Relaxed structures from a DFT study of an adatom of Mo on free-standing monolayer MoS2 (2H) under 2% biaxial compression

They can include metastable forms and reference structures, such as a clean host or a free molecule. Learned potentials proposed many of the starting structures, and made any amorphous part.

A slab (Mo37S72, charge -1, net moment 3 μB), relaxed in r2SCAN+rVV10:
109
Lattice="18.6531 0 0 -9.3265 16.154 0 0 0 19" pbc="T T F"
S -0.003 1.764 7.321
S 3.097 1.775 7.306
S 6.205 1.787 7.28
S 9.321 1.788 7.266
S 12.437 1.784 7.27
S 15.555 1.784 7.289
S -1.547 4.478 7.273
S 1.554 4.478 7.281
S 4.657 4.48 7.278
S 7.764 4.483 7.265
S 10.877 4.484 7.254
S 13.995 4.486 7.254
S -3.102 7.183 7.257
S 0.008 7.181 7.269
S 3.113 7.183 7.277
S 6.217 7.185 7.28
S 9.319 7.185 7.268
S 12.438 7.183 7.253
S -4.667 9.883 7.272
S -1.549 9.877 7.269
S 1.569 9.88 7.283
S 4.681 9.89 7.304
S 7.774 9.877 7.304
S 10.877 9.885 7.287
S -6.246 12.577 7.32
S -3.116 12.568 7.282
S 0.006 12.566 7.278
S 3.134 12.57 7.306
S -4.686 15.255 7.306
S -1.563 15.254 7.279
S 1.56 15.252 7.283
S 4.67 15.254 7.308
S 6.263 12.591 7.387
S 9.293 12.588 7.402
S -7.793 15.244 7.36
S 7.776 15.215 7.404
Mo 7.769 2.69 8.845
Mo 10.878 2.693 8.837
Mo 13.985 2.704 8.842
Mo -3.107 5.389 8.835
Mo 0 5.389 8.85
Mo 6.216 5.381 8.849
Mo 9.326 5.38 8.836
Mo 12.437 5.385 8.826
Mo -4.658 8.075 8.835
Mo -1.551 8.078 8.841
Mo 10.889 8.066 8.84
Mo -3.104 10.767 8.85
Mo 0.006 0.006 8.941
Mo 9.323 -0.001 8.85
Mo 12.43 0.004 8.868
Mo 15.511 0.02 8.898
Mo -1.557 2.7 8.873
Mo 1.553 2.7 8.876
Mo 4.66 2.69 8.864
Mo 3.108 5.386 8.854
Mo 1.556 8.079 8.852
Mo 4.661 8.074 8.86
Mo 7.773 8.069 8.866
Mo 6.246 10.749 8.897
Mo 9.326 10.729 8.894
Mo -6.212 10.762 8.872
Mo 0.003 10.769 8.853
Mo 3.114 10.772 8.876
Mo -7.765 13.463 8.94
Mo -4.658 13.456 8.876
Mo -1.553 13.459 8.855
Mo 1.552 13.46 8.862
Mo 4.661 13.493 8.9
Mo -6.221 16.151 8.906
Mo -3.111 16.151 8.864
Mo 7.778 13.464 9.003
S 6.223 1.798 10.433
S 9.327 1.799 10.419
S 12.427 1.812 10.424
S 15.517 1.841 10.446
S -1.561 4.507 10.429
S 1.553 4.505 10.437
S 4.664 4.491 10.431
S 7.776 4.485 10.418
S 10.884 4.489 10.408
S 13.986 4.501 10.41
S -3.107 7.18 10.413
S -0.003 7.184 10.424
S 3.104 7.178 10.433
S 6.216 7.167 10.434
S 9.337 7.163 10.422
S 12.445 7.169 10.409
S 10.906 9.825 10.443
S -4.649 9.856 10.428
S -1.552 9.866 10.425
S 1.55 9.868 10.436
S -3.095 12.553 10.437
S -0.003 12.56 10.434
S -1.551 15.255 10.432
S 1.543 15.26 10.436
S 0.003 1.84 10.471
S 3.113 1.81 10.458
S 7.779 9.838 10.479
S 4.661 9.854 10.451
S -6.178 12.543 10.47
S 3.092 12.568 10.453
S -7.761 15.262 10.519
S -4.648 15.252 10.458
S 4.639 15.278 10.481
S 6.145 12.52 10.625
S 9.494 12.404 10.685
S 7.718 15.485 10.687
Mo 7.847 13.506 11.747

A slab (Mo37S72, charge -1, net moment 1 μB), relaxed in r2SCAN+rVV10:
109
Lattice="18.6531 0 0 -9.3265 16.154 0 0 0 19" pbc="T T F"
S -0.006 1.77 7.313
S 3.098 1.778 7.297
S 6.209 1.788 7.278
S 9.324 1.789 7.271
S 12.439 1.784 7.281
S 15.552 1.78 7.298
S -1.551 4.479 7.276
S 1.553 4.482 7.277
S 4.659 4.481 7.276
S 7.768 4.484 7.27
S 10.879 4.484 7.265
S 13.993 4.486 7.265
S -3.105 7.183 7.264
S 0.005 7.183 7.27
S 3.113 7.184 7.276
S 6.22 7.184 7.284
S 9.321 7.184 7.278
S 12.436 7.183 7.264
S -4.671 9.881 7.278
S -1.551 9.877 7.272
S 1.571 9.882 7.285
S 4.683 9.891 7.307
S 7.771 9.872 7.313
S 10.87 9.886 7.297
S -6.247 12.573 7.315
S -3.116 12.566 7.28
S 0.007 12.566 7.279
S 3.139 12.572 7.311
S -7.791 15.245 7.341
S -4.684 15.254 7.298
S -1.559 15.255 7.278
S 1.564 15.254 7.288
S 4.669 15.252 7.32
S 6.274 12.594 7.414
S 9.279 12.586 7.408
S 7.769 15.212 7.403
Mo 7.769 2.689 8.847
Mo 10.878 2.693 8.846
Mo -3.108 5.39 8.843
Mo 0 5.39 8.849
Mo 9.326 5.379 8.845
Mo 12.437 5.385 8.838
Mo -4.66 8.077 8.843
Mo -1.552 8.079 8.844
Mo 0.011 0.003 8.925
Mo 9.323 -0.001 8.854
Mo 12.432 0.005 8.879
Mo 15.511 0.011 8.904
Mo -1.556 2.7 8.874
Mo 1.554 2.7 8.867
Mo 4.66 2.69 8.858
Mo 13.986 2.703 8.853
Mo 3.107 5.386 8.851
Mo 6.216 5.379 8.851
Mo 1.556 8.079 8.852
Mo 4.661 8.073 8.861
Mo 7.774 8.066 8.875
Mo 10.887 8.067 8.851
Mo 6.25 10.738 8.904
Mo 9.311 10.729 8.9
Mo -6.217 10.765 8.875
Mo -3.106 10.768 8.852
Mo 0.002 10.769 8.854
Mo 3.117 10.773 8.88
Mo -7.77 13.474 8.926
Mo -4.659 13.457 8.87
Mo -1.554 13.459 8.854
Mo 1.552 13.46 8.865
Mo 4.66 13.498 8.91
Mo -6.223 16.152 8.895
Mo -3.112 16.151 8.859
Mo 7.787 13.479 9.024
S 3.111 1.808 10.449
S 6.219 1.795 10.43
S 9.324 1.797 10.424
S 12.427 1.812 10.435
S -1.557 4.506 10.432
S 1.553 4.502 10.433
S 4.661 4.488 10.428
S 7.773 4.482 10.423
S 10.883 4.488 10.418
S 13.988 4.501 10.421
S -3.107 7.182 10.42
S -0.002 7.184 10.425
S 3.103 7.176 10.431
S 6.212 7.163 10.437
S 9.337 7.161 10.432
S 12.445 7.172 10.421
S 10.899 9.833 10.449
S -4.652 9.861 10.432
S -1.553 9.868 10.427
S 1.55 9.868 10.437
S -3.098 12.556 10.435
S -0.006 12.56 10.434
S -1.554 15.254 10.431
S 1.541 15.258 10.441
S 0.008 1.834 10.461
S 15.524 1.835 10.451
S 4.658 9.846 10.455
S 7.777 9.835 10.492
S -6.186 12.553 10.463
S 3.088 12.569 10.457
S -7.762 15.264 10.51
S -4.652 15.253 10.45
S 4.641 15.277 10.495
S 9.481 12.429 10.698
S 6.093 12.479 10.709
S 7.744 15.467 10.685
Mo 7.81 13.491 11.736

A slab (Mo37S72, charge -1, net moment 3 μB), relaxed in r2SCAN+rVV10:
109
Lattice="18.6531 0 0 -9.3265 16.154 0 0 0 19" pbc="T T F"
S 3.094 1.782 7.349
S 6.212 1.784 7.302
S 9.333 1.784 7.302
S 12.451 1.782 7.348
S 1.536 4.479 7.349
S 4.652 4.48 7.296
S 7.772 4.481 7.282
S 10.893 4.48 7.296
S 14.009 4.479 7.349
S -3.099 7.156 7.335
S -0.009 7.156 7.335
S 3.097 7.179 7.302
S 6.213 7.182 7.282
S 9.332 7.182 7.282
S 12.448 7.179 7.302
S -4.659 9.874 7.313
S -1.554 9.865 7.319
S 1.551 9.874 7.313
S 4.658 9.882 7.302
S 7.773 9.884 7.296
S 10.887 9.882 7.302
S -6.232 12.583 7.335
S -3.114 12.567 7.319
S 0.006 12.567 7.319
S 3.124 12.583 7.335
S 6.215 12.583 7.348
S 9.33 12.583 7.349
S -4.687 15.259 7.335
S -1.554 15.252 7.313
S 1.579 15.26 7.335
S -1.554 4.419 7.422
S -7.83 15.29 7.422
S 4.722 15.29 7.422
S -0.021 1.782 7.478
S 15.566 1.782 7.478
S 7.773 15.28 7.477
Mo 3.117 0.002 8.943
Mo 12.428 0.002 8.943
Mo 1.594 2.714 8.947
Mo 4.675 2.695 8.888
Mo 7.772 2.69 8.867
Mo 10.87 2.695 8.888
Mo 13.951 2.714 8.947
Mo 0.006 5.39 8.943
Mo 3.117 5.393 8.888
Mo 6.22 5.385 8.858
Mo 9.325 5.385 8.858
Mo 12.428 5.393 8.888
Mo 15.539 5.39 8.942
Mo -4.661 8.079 8.891
Mo -1.554 8.078 8.907
Mo 1.552 8.079 8.891
Mo 4.662 8.077 8.867
Mo 7.772 8.075 8.858
Mo 10.883 8.077 8.867
Mo -6.214 10.77 8.891
Mo -3.108 10.769 8.892
Mo -0.001 10.769 8.892
Mo 3.106 10.77 8.891
Mo 6.215 10.758 8.888
Mo 9.33 10.758 8.888
Mo 7.772 13.416 8.947
Mo -4.662 13.461 8.907
Mo -1.554 13.46 8.892
Mo 1.554 13.461 8.907
Mo 4.661 13.453 8.942
Mo 10.884 13.453 8.942
Mo -3.107 16.15 8.891
Mo -0.001 16.15 8.891
Mo 15.564 0.01 9.059
Mo 18.634 0.01 9.059
Mo 17.099 2.671 9.06
S 7.772 4.492 10.434
S 6.222 7.177 10.434
S 9.323 7.177 10.434
S 3.168 1.807 10.504
S 6.234 1.799 10.457
S 9.311 1.799 10.457
S 12.377 1.807 10.504
S 1.595 4.531 10.504
S 4.684 4.499 10.453
S 10.861 4.499 10.453
S 13.95 4.53 10.503
S -3.115 7.203 10.492
S 0.007 7.203 10.492
S 3.121 7.19 10.457
S 12.424 7.19 10.457
S 7.773 9.847 10.453
S -4.662 9.872 10.468
S -1.554 9.878 10.473
S 1.554 9.872 10.468
S 4.66 9.855 10.457
S 10.885 9.855 10.457
S -6.2 12.546 10.492
S 3.092 12.547 10.492
S 6.2 12.507 10.504
S 9.345 12.507 10.504
S -3.103 12.56 10.473
S -0.006 12.56 10.473
S -4.639 15.25 10.492
S 1.531 15.25 10.492
S -1.554 15.255 10.468
S -1.554 4.527 10.554
S -7.738 15.236 10.554
S 4.63 15.237 10.553
S 0.187 1.903 10.74
S 15.358 1.903 10.739
S 7.773 15.042 10.738
Mo 17.1 0.898 11.718

A slab (Mo37S72, charge -1, net moment 5 μB), relaxed in r2SCAN+rVV10:
109
Lattice="18.6531 0 0 -9.3265 16.154 0 0 0 19" pbc="T T F"
S 0 1.778 7.198
S 3.102 1.781 7.189
S 6.211 1.788 7.174
S 9.324 1.788 7.166
S 12.437 1.785 7.171
S 15.547 1.786 7.183
S -1.551 4.482 7.173
S 1.553 4.482 7.176
S 4.659 4.482 7.169
S 7.768 4.482 7.161
S 10.88 4.483 7.159
S 13.992 4.486 7.162
S -3.105 7.183 7.166
S 0.002 7.182 7.171
S 3.108 7.182 7.17
S 6.217 7.181 7.168
S 9.323 7.181 7.163
S 12.438 7.182 7.16
S -4.668 9.88 7.177
S -1.553 9.876 7.175
S 1.564 9.88 7.181
S 4.672 9.884 7.185
S 7.772 9.866 7.166
S 10.877 9.88 7.178
S -6.235 12.572 7.204
S -3.114 12.566 7.184
S 0.004 12.564 7.181
S 3.126 12.57 7.197
S 6.248 12.584 7.244
S 9.305 12.581 7.246
S -7.785 15.247 7.221
S 7.774 15.236 7.246
S -4.676 15.254 7.193
S -1.558 15.252 7.177
S 1.56 15.252 7.18
S 4.667 15.251 7.192
Mo 7.771 2.69 8.742
Mo 10.878 2.691 8.74
Mo 13.985 2.699 8.745
Mo -3.108 5.387 8.742
Mo -0.001 5.388 8.749
Mo 3.109 5.386 8.747
Mo 6.217 5.38 8.741
Mo 9.325 5.38 8.735
Mo 12.435 5.385 8.735
Mo -4.662 8.076 8.743
Mo -1.553 8.078 8.747
Mo 4.663 8.073 8.747
Mo 7.772 8.073 8.749
Mo 10.883 8.069 8.739
Mo 0.001 0.006 8.802
Mo 3.107 -0.002 8.779
Mo 9.324 -0.001 8.75
Mo 12.433 0 8.761
Mo 15.524 0.005 8.776
Mo -1.556 2.696 8.762
Mo 1.556 2.697 8.763
Mo 4.663 2.691 8.753
Mo 1.555 8.078 8.75
Mo 9.302 10.743 8.758
Mo -3.107 10.766 8.755
Mo 0.001 10.767 8.756
Mo 3.117 10.774 8.765
Mo 6.252 10.753 8.762
Mo 12.434 10.768 8.764
Mo -7.772 13.459 8.806
Mo -4.662 13.459 8.77
Mo -1.554 13.46 8.757
Mo 1.554 13.461 8.761
Mo 4.667 13.479 8.786
Mo 7.776 13.468 8.838
Mo -3.109 16.152 8.757
S 3.114 1.804 10.342
S 6.222 1.798 10.327
S 9.325 1.798 10.321
S 12.429 1.804 10.325
S 15.528 1.822 10.337
S -1.558 4.498 10.328
S 1.556 4.499 10.329
S 4.666 4.49 10.324
S 7.774 4.486 10.316
S 10.88 4.488 10.313
S 13.986 4.495 10.317
S -3.109 7.179 10.321
S -0.001 7.182 10.327
S 3.109 7.18 10.326
S 6.218 7.172 10.322
S 9.329 7.17 10.317
S 12.436 7.174 10.316
S 10.879 9.847 10.327
S -4.661 9.862 10.33
S -1.553 9.867 10.332
S 1.557 9.869 10.332
S 4.674 9.859 10.332
S -3.102 12.557 10.337
S -0.001 12.56 10.335
S 3.1 12.565 10.348
S -4.655 15.257 10.346
S -1.552 15.257 10.332
S 1.548 15.26 10.334
S 0.002 1.827 10.353
S 7.775 9.849 10.361
S -6.197 12.549 10.359
S -7.766 15.261 10.38
S 4.65 15.268 10.367
S 6.181 12.53 10.502
S 9.39 12.486 10.486
S 7.749 15.373 10.469
Mo 7.793 13.476 11.841

A slab (Mo37S72, charge -1, net moment 3 μB), relaxed in HSE06:
109
Lattice="18.5239 0 0 -9.262 16.0422 0 0 0 19" pbc="T T F"
S -0.003 1.749 7.323
S 3.075 1.762 7.306
S 6.162 1.774 7.279
S 9.256 1.776 7.265
S 12.351 1.77 7.27
S 15.447 1.769 7.291
S -1.536 4.446 7.273
S 1.544 4.446 7.281
S 4.625 4.449 7.277
S 7.71 4.453 7.264
S 10.802 4.453 7.253
S 13.898 4.455 7.253
S -3.081 7.134 7.256
S 0.007 7.131 7.268
S 3.091 7.133 7.276
S 6.174 7.136 7.28
S 9.253 7.136 7.269
S 12.351 7.134 7.253
S -4.637 9.815 7.273
S -1.539 9.809 7.268
S 1.559 9.813 7.282
S 4.65 9.822 7.307
S 7.718 9.81 7.309
S 10.799 9.819 7.289
S -6.206 12.492 7.323
S -3.096 12.482 7.281
S 0.006 12.479 7.278
S 3.115 12.484 7.309
S -4.655 15.149 7.307
S -1.552 15.148 7.278
S 1.55 15.146 7.282
S 4.639 15.146 7.313
S 6.225 12.506 7.395
S 9.223 12.505 7.411
S -7.74 15.139 7.365
S 7.723 15.104 7.412
Mo 9.258 -0.001 8.841
Mo 7.715 2.671 8.835
Mo 10.802 2.674 8.827
Mo 13.888 2.685 8.834
Mo 3.086 5.349 8.845
Mo 6.172 5.343 8.84
Mo 9.261 5.343 8.826
Mo 12.35 5.348 8.817
Mo -3.086 5.352 8.826
Mo 0 5.352 8.84
Mo -4.627 8.02 8.826
Mo -1.541 8.023 8.831
Mo 1.545 8.023 8.843
Mo 10.813 8.011 8.832
Mo -3.084 10.692 8.841
Mo 0.002 10.694 8.843
Mo -1.543 13.366 8.846
Mo 0.008 0.008 8.937
Mo 3.085 -0.002 8.899
Mo 12.343 0.004 8.861
Mo 15.403 0.021 8.894
Mo -1.547 2.682 8.866
Mo 1.542 2.681 8.868
Mo 4.628 2.672 8.854
Mo 4.629 8.018 8.853
Mo 7.718 8.012 8.859
Mo -6.17 10.688 8.865
Mo 3.092 10.697 8.869
Mo 6.202 10.674 8.893
Mo 9.261 10.654 8.89
Mo -7.71 13.372 8.937
Mo -4.626 13.363 8.868
Mo 1.541 13.367 8.854
Mo 4.628 13.4 8.896
Mo -3.09 16.04 8.855
Mo 7.724 13.372 9.015
S 3.092 1.799 10.442
S 6.18 1.785 10.415
S 9.262 1.786 10.401
S 12.34 1.801 10.406
S 15.409 1.83 10.43
S -1.55 4.477 10.411
S 1.542 4.474 10.419
S 4.632 4.46 10.413
S 7.722 4.454 10.4
S 10.808 4.458 10.39
S 13.888 4.47 10.393
S -3.086 7.131 10.395
S -0.004 7.135 10.406
S 3.082 7.128 10.415
S 6.172 7.116 10.417
S 9.273 7.112 10.405
S 12.358 7.119 10.392
S -4.617 9.787 10.411
S -1.542 9.798 10.406
S 1.538 9.799 10.419
S 4.627 9.785 10.436
S 10.83 9.757 10.428
S -3.073 12.466 10.42
S -0.004 12.472 10.416
S 3.069 12.48 10.438
S -4.614 15.146 10.442
S -1.54 15.149 10.414
S 1.531 15.154 10.419
S 0.002 1.83 10.456
S 7.725 9.768 10.464
S -6.135 12.455 10.456
S -7.704 15.159 10.504
S 4.605 15.174 10.466
S 6.1 12.432 10.608
S 9.43 12.314 10.671
S 7.664 15.385 10.671
Mo 7.796 13.415 11.748

A slab (Mo37S72, charge -1, net moment 1 μB), relaxed in HSE06:
109
Lattice="18.5239 0 0 -9.262 16.0422 0 0 0 19" pbc="T T F"
S -0.005 1.756 7.319
S 3.076 1.765 7.302
S 6.165 1.776 7.281
S 9.259 1.778 7.273
S 12.352 1.773 7.282
S 15.444 1.768 7.301
S -1.54 4.448 7.281
S 1.542 4.45 7.282
S 4.627 4.45 7.28
S 7.714 4.453 7.273
S 10.804 4.454 7.267
S 13.897 4.456 7.268
S -3.084 7.133 7.269
S 0.005 7.132 7.275
S 3.091 7.134 7.279
S 6.178 7.135 7.287
S 9.257 7.134 7.281
S 12.351 7.134 7.268
S -4.639 9.813 7.283
S -1.54 9.808 7.275
S 1.561 9.814 7.288
S 4.653 9.823 7.309
S 7.719 9.804 7.316
S 10.795 9.818 7.302
S -6.205 12.486 7.322
S -3.095 12.479 7.283
S 0.007 12.478 7.28
S 3.118 12.486 7.312
S -4.652 15.148 7.303
S -1.55 15.149 7.28
S 1.552 15.149 7.288
S 4.636 15.147 7.32
S 6.235 12.51 7.416
S 9.211 12.503 7.417
S -7.738 15.139 7.35
S 7.717 15.101 7.411
Mo 9.258 -0.001 8.846
Mo 7.715 2.671 8.842
Mo 10.802 2.674 8.839
Mo 13.888 2.686 8.846
Mo 3.086 5.349 8.847
Mo 6.173 5.342 8.846
Mo 9.262 5.342 8.839
Mo 12.351 5.348 8.833
Mo -3.086 5.352 8.839
Mo 0.001 5.352 8.846
Mo -4.627 8.02 8.839
Mo -1.541 8.023 8.84
Mo 1.546 8.023 8.847
Mo 10.812 8.011 8.846
Mo -3.084 10.693 8.847
Mo 0.003 10.695 8.847
Mo -1.543 13.366 8.847
Mo 0.014 0.005 8.924
Mo 12.344 0.005 8.871
Mo 15.4 0.012 8.897
Mo -1.546 2.681 8.87
Mo 1.543 2.681 8.865
Mo 4.628 2.671 8.854
Mo 4.629 8.017 8.855
Mo 7.72 8.01 8.869
Mo -6.173 10.691 8.872
Mo 3.096 10.699 8.873
Mo 6.209 10.665 8.897
Mo 9.246 10.654 8.895
Mo -7.713 13.38 8.926
Mo -4.627 13.364 8.866
Mo 1.541 13.368 8.856
Mo 4.627 13.406 8.902
Mo -6.178 16.04 8.893
Mo -3.09 16.04 8.854
Mo 7.729 13.384 9.033
S 3.091 1.796 10.438
S 6.177 1.783 10.417
S 9.26 1.784 10.409
S 12.34 1.8 10.419
S 15.414 1.822 10.436
S -1.547 4.474 10.419
S 1.544 4.471 10.421
S 4.63 4.457 10.415
S 7.72 4.451 10.409
S 10.808 4.456 10.404
S 13.89 4.469 10.408
S -3.084 7.132 10.407
S -0.001 7.135 10.413
S 3.083 7.127 10.418
S 6.169 7.114 10.423
S 9.273 7.111 10.418
S 12.358 7.121 10.408
S -4.619 9.792 10.42
S -1.54 9.8 10.413
S 1.541 9.801 10.422
S 4.628 9.78 10.439
S 10.822 9.764 10.435
S -3.075 12.469 10.422
S -0.004 12.474 10.419
S 3.067 12.483 10.441
S -4.617 15.147 10.438
S -1.542 15.148 10.416
S 1.529 15.153 10.424
S 0.007 1.822 10.45
S 7.723 9.767 10.477
S -6.142 12.465 10.453
S -7.706 15.159 10.498
S 4.606 15.172 10.478
S 9.42 12.337 10.684
S 6.05 12.394 10.692
S 7.686 15.364 10.666
Mo 7.758 13.396 11.733

A slab (Mo37S72, charge -1, net moment 5 μB), relaxed in HSE06:
109
Lattice="18.5239 0 0 -9.262 16.0422 0 0 0 19" pbc="T T F"
S -0.001 1.766 7.142
S 3.082 1.773 7.13
S 6.171 1.779 7.118
S 9.262 1.78 7.114
S 12.352 1.775 7.122
S 15.438 1.771 7.133
S -1.542 4.449 7.121
S 1.543 4.451 7.121
S 4.63 4.454 7.115
S 7.718 4.455 7.111
S 10.806 4.454 7.112
S 13.895 4.454 7.114
S -3.085 7.131 7.114
S 0.002 7.131 7.116
S 3.089 7.133 7.114
S 6.178 7.135 7.117
S 9.26 7.133 7.117
S 12.351 7.132 7.112
S -4.636 9.809 7.123
S -1.542 9.806 7.118
S 1.554 9.811 7.125
S 4.644 9.816 7.131
S 7.726 9.793 7.11
S 10.795 9.813 7.133
S -6.19 12.483 7.146
S -3.092 12.479 7.126
S 0.004 12.478 7.122
S 3.099 12.483 7.139
S -4.641 15.149 7.133
S -1.545 15.149 7.12
S 1.55 15.15 7.125
S 4.636 15.148 7.136
S 6.2 12.495 7.189
S 9.236 12.493 7.192
S -7.731 15.141 7.16
S 7.718 15.125 7.191
Mo 0.002 0.006 8.733
Mo 3.088 0 8.709
Mo 6.176 -0.001 8.691
Mo 9.26 0.001 8.687
Mo 12.349 0 8.7
Mo 15.419 0.002 8.72
Mo -1.544 2.676 8.701
Mo 1.545 2.677 8.698
Mo 4.631 2.674 8.688
Mo 7.718 2.673 8.681
Mo 10.804 2.674 8.682
Mo 13.89 2.679 8.689
Mo -3.086 5.349 8.683
Mo 0 5.349 8.686
Mo 3.089 5.349 8.684
Mo 6.177 5.345 8.681
Mo 9.261 5.344 8.68
Mo 12.35 5.348 8.679
Mo -4.629 8.02 8.684
Mo -1.542 8.022 8.684
Mo 1.545 8.021 8.685
Mo 4.632 8.018 8.684
Mo 7.721 8.021 8.694
Mo 10.809 8.015 8.685
Mo -6.173 10.694 8.703
Mo -3.086 10.692 8.69
Mo 0 10.693 8.69
Mo 3.093 10.703 8.7
Mo 6.223 10.67 8.697
Mo 9.232 10.673 8.709
Mo -7.713 13.366 8.737
Mo -4.629 13.368 8.702
Mo -1.543 13.368 8.69
Mo 1.541 13.371 8.695
Mo 4.623 13.391 8.722
Mo 7.718 13.375 8.788
S 7.719 4.455 10.25
S 10.805 4.457 10.248
S 0.004 1.81 10.281
S 3.094 1.791 10.266
S 6.178 1.786 10.254
S 9.261 1.786 10.252
S 12.344 1.79 10.258
S 15.424 1.805 10.271
S -1.545 4.466 10.258
S 1.546 4.466 10.257
S 4.633 4.459 10.252
S 13.891 4.463 10.252
S -3.086 7.13 10.252
S 0 7.132 10.254
S 3.089 7.131 10.253
S 6.172 7.124 10.254
S 9.265 7.122 10.254
S 12.352 7.126 10.251
S -4.626 9.796 10.261
S -1.542 9.8 10.258
S 1.546 9.802 10.258
S 4.646 9.794 10.257
S 7.72 9.781 10.307
S 10.805 9.784 10.262
S -6.152 12.465 10.284
S -3.08 12.473 10.262
S -0.002 12.475 10.26
S 3.072 12.479 10.275
S -7.707 15.158 10.3
S -4.622 15.153 10.269
S -1.542 15.151 10.258
S 1.536 15.154 10.263
S 4.617 15.161 10.3
S 9.322 12.425 10.388
S 6.122 12.46 10.428
S 7.701 15.235 10.37
Mo 7.704 13.353 11.89

A slab (Mo37S72, charge -1, net moment 1 μB), relaxed in HSE06:
109
Lattice="18.5239 0 0 -9.262 16.0422 0 0 0 19" pbc="T T F"
S -0.004 1.754 7.324
S 3.076 1.764 7.307
S 6.165 1.776 7.284
S 9.258 1.778 7.273
S 12.352 1.773 7.281
S 15.446 1.766 7.303
S -1.537 4.446 7.282
S 1.543 4.449 7.285
S 4.627 4.45 7.282
S 7.713 4.454 7.273
S 10.804 4.454 7.265
S 13.899 4.455 7.266
S -3.081 7.133 7.268
S 0.007 7.132 7.276
S 3.092 7.135 7.282
S 6.177 7.136 7.289
S 9.256 7.136 7.28
S 12.352 7.135 7.265
S -4.637 9.815 7.282
S -1.538 9.809 7.276
S 1.563 9.815 7.29
S 4.654 9.826 7.314
S 7.718 9.808 7.32
S 10.796 9.82 7.302
S -6.203 12.488 7.324
S -3.094 12.481 7.286
S 0.008 12.479 7.283
S 3.119 12.486 7.315
S -1.55 15.15 7.283
S 1.552 15.15 7.29
S 4.636 15.148 7.322
S -4.652 15.15 7.307
S 6.236 12.512 7.421
S 9.214 12.504 7.418
S -7.738 15.14 7.356
S 7.718 15.099 7.417
Mo 9.259 0 8.848
Mo 7.716 2.672 8.843
Mo 10.803 2.675 8.838
Mo 13.889 2.686 8.846
Mo 3.087 5.35 8.849
Mo 6.173 5.343 8.847
Mo 9.262 5.343 8.838
Mo 12.352 5.349 8.83
Mo -3.085 5.352 8.837
Mo 0.001 5.352 8.848
Mo -4.626 8.021 8.837
Mo -1.54 8.023 8.84
Mo 1.546 8.024 8.849
Mo 10.814 8.012 8.845
Mo -3.083 10.693 8.848
Mo 0.004 10.696 8.85
Mo 0.013 0.003 8.93
Mo 6.173 -0.002 8.858
Mo 12.344 0.006 8.872
Mo 15.398 0.011 8.899
Mo -1.545 2.68 8.872
Mo 1.544 2.681 8.869
Mo 4.629 2.672 8.857
Mo 4.63 8.018 8.858
Mo 7.721 8.012 8.87
Mo -6.171 10.691 8.872
Mo 3.097 10.7 8.877
Mo 6.209 10.668 8.903
Mo 9.25 10.655 8.898
Mo -7.71 13.379 8.93
Mo -4.625 13.364 8.87
Mo -1.542 13.367 8.85
Mo 1.542 13.369 8.859
Mo 4.626 13.409 8.904
Mo -6.178 16.04 8.898
Mo 7.733 13.38 9.038
S 3.092 1.798 10.442
S 6.179 1.785 10.42
S 9.261 1.787 10.41
S 12.341 1.802 10.419
S 15.413 1.822 10.437
S -1.547 4.475 10.42
S 1.543 4.473 10.424
S 4.631 4.459 10.418
S 7.721 4.453 10.409
S 10.809 4.458 10.401
S 13.891 4.47 10.406
S -3.084 7.132 10.406
S -0.001 7.135 10.414
S 3.083 7.128 10.421
S 6.171 7.115 10.425
S 9.275 7.112 10.417
S 12.36 7.121 10.405
S -4.618 9.791 10.42
S -1.54 9.8 10.414
S 1.541 9.802 10.425
S 4.628 9.781 10.443
S 10.826 9.763 10.436
S -3.074 12.469 10.424
S -0.003 12.474 10.422
S 3.068 12.485 10.444
S -4.616 15.147 10.442
S -1.541 15.15 10.419
S 1.53 15.155 10.426
S 0.007 1.822 10.454
S 7.725 9.768 10.479
S -6.138 12.463 10.455
S -7.706 15.158 10.503
S 4.605 15.174 10.481
S 9.425 12.337 10.682
S 6.049 12.401 10.698
S 7.682 15.364 10.678
Mo 7.763 13.395 11.735
